Relaxed crystal structures

GdH3 (P63/mmc), relaxed in r2SCAN:
{"group": "P6_3/mmc", "cell": {"a": 3.72, "c": 6.7}, "sites": [["Gd", "2c", "1/3", "2/3", 0.25], ["H", "2b", 0, 0, 0.25], ["H", "4f", "1/3", "2/3", 0.5931]]}

GdMn2 (Cmcm), relaxed in r2SCAN:
{"group": "Cmcm", "cell": {"a": 5.702, "b": 9.179, "c": 9.169}, "sites": [["Gd", "8f", 0, 0.3394, 0.0603], ["Mn", "4a", 0, 0, 0], ["Mn", "4c", 0, 0.8491, 0.25], ["Mn", "8g", 0.2476, 0.1008, 0.25]]}

GdZr2B6 (P63/mmc), relaxed in r2SCAN:
{"group": "P6_3/mmc", "cell": {"a": 5.574, "c": 7.338}, "sites": [["Gd", "2c", "1/3", "2/3", 0.25], ["Zr", "2d", "1/3", "2/3", 0.75], ["Zr", "2b", 0, 0, 0.25], ["B", "12i", 0.3295, 0, 0]]}

GdZrNbB6 (P63/mmc), relaxed in r2SCAN:
{"group": "P6_3/mmc", "cell": {"a": 5.51, "c": 7.191}, "sites": [["Gd", "2c", "1/3", "2/3", 0.25], ["Zr", "2d", "1/3", "2/3", 0.75], ["Nb", "2b", 0, 0, 0.25], ["B", "12i", 0.3259, 0, 0]]}

GdZrTaB6 (P63/mmc), relaxed in r2SCAN:
{"group": "P6_3/mmc", "cell": {"a": 5.506, "c": 7.153}, "sites": [["Gd", "2c", "1/3", "2/3", 0.25], ["Zr", "2d", "1/3", "2/3", 0.75], ["Ta", "2b", 0, 0, 0.25], ["B", "12i", 0.325, 0, 0]]}

GdNb2B6 (P63/mmc), relaxed in r2SCAN:
{"group": "P6_3/mmc", "cell": {"a": 5.46, "c": 7.047}, "sites": [["Gd", "2c", "1/3", "2/3", 0.25], ["Nb", "2d", "1/3", "2/3", 0.75], ["Nb", "2b", 0, 0, 0.25], ["B", "12i", 0.3282, 0, 0]]}

GdNb2BeB5 (P63/mmc), relaxed in r2SCAN:
{"group": "P6_3/mmc", "cell": {"a": 3.19, "c": 21.245}, "sites": [["Gd", "2a", 0, 0, 0], ["Nb", "4e", 0, 0, 0.1728], ["B", "4f", "1/3", "2/3", 0.0952], ["B", "4f", "1/3", "2/3", 0.5953], ["B", "2c", "1/3", "2/3", 0.25], ["Be", "2d", "1/3", "2/3", 0.75]]}

GdMo2BeB5 (P63/mmc), relaxed in r2SCAN:
{"group": "P6_3/mmc", "cell": {"a": 3.169, "c": 20.498}, "sites": [["Gd", "2a", 0, 0, 0], ["Mo", "4e", 0, 0, 0.1754], ["B", "4f", "1/3", "2/3", 0.0976], ["B", "4f", "1/3", "2/3", 0.5973], ["B", "2c", "1/3", "2/3", 0.25], ["Be", "2d", "1/3", "2/3", 0.75]]}
